Relaxed crystal structures

Tl2Ag2HfTe4 (C222), relaxed in r2SCAN+rVV10:
{"group": "C222", "cell": {"a": 6.303, "b": 14.57, "c": 6.3}, "sites": [["Tl", "4k", 0.25, 0.25, 0.2304], ["Ag", "2a", 0, 0, 0], ["Ag", "2c", 0.5, 0, 0.5], ["Hf", "2b", 0, 0.5, 0], ["Te", "8l", 0.243, 0.3843, 0.7569]]}

CsAgBTe2 (C222), relaxed in r2SCAN+rVV10:
{"group": "C222", "cell": {"a": 6.398, "b": 16.106, "c": 6.274}, "sites": [["Cs", "4k", 0.25, 0.25, 0.2666], ["Ag", "2a", 0, 0, 0], ["Ag", "2c", 0.5, 0, 0.5], ["B", "4g", 0, 0.4486, 0], ["Te", "8l", 0.2243, 0.3923, 0.7785]]}

CsNaAg2Te2 (P-3m1), relaxed in r2SCAN+rVV10:
{"group": "P-3m1", "cell": {"a": 4.809, "c": 9.067}, "sites": [["Na", "1a", 0, 0, 0], ["Cs", "1b", 0, 0, 0.5], ["Te", "2d", "1/3", "2/3", 0.2075], ["Ag", "2d", "2/3", "1/3", 0.1616]]}

CsNaAg2Te2 (P-6m2), relaxed in r2SCAN+rVV10:
{"group": "P-6m2", "cell": {"a": 4.73, "c": 9.69}, "sites": [["Na", "1a", 0, 0, 0], ["Cs", "1b", 0, 0, 0.5], ["Te", "2h", "1/3", "2/3", 0.2205], ["Ag", "2i", "2/3", "1/3", 0.1844]]}

CsTlAg2Te2 (P-3m1), relaxed in r2SCAN+rVV10:
{"group": "P-3m1", "cell": {"a": 4.798, "c": 9.835}, "sites": [["Tl", "1a", 0, 0, 0], ["Cs", "1b", 0, 0, 0.5], ["Te", "2d", "1/3", "2/3", 0.2278], ["Ag", "2d", "2/3", "1/3", 0.1986]]}

CsAgSi2Te4 (P2/m), relaxed in r2SCAN+rVV10:
{"group": "P2/m", "cell": {"a": 7.28, "b": 4.068, "c": 10.199, "beta": 107.85}, "sites": [["Cs", "1f", 0, 0.5, 0.5], ["Ag", "1e", 0.5, 0.5, 0], ["Si", "2m", 0.026, 0, 0.1197], ["Te", "2m", 0.7299, 0, 0.1851], ["Te", "2n", 0.2546, 0.5, 0.2109]]}
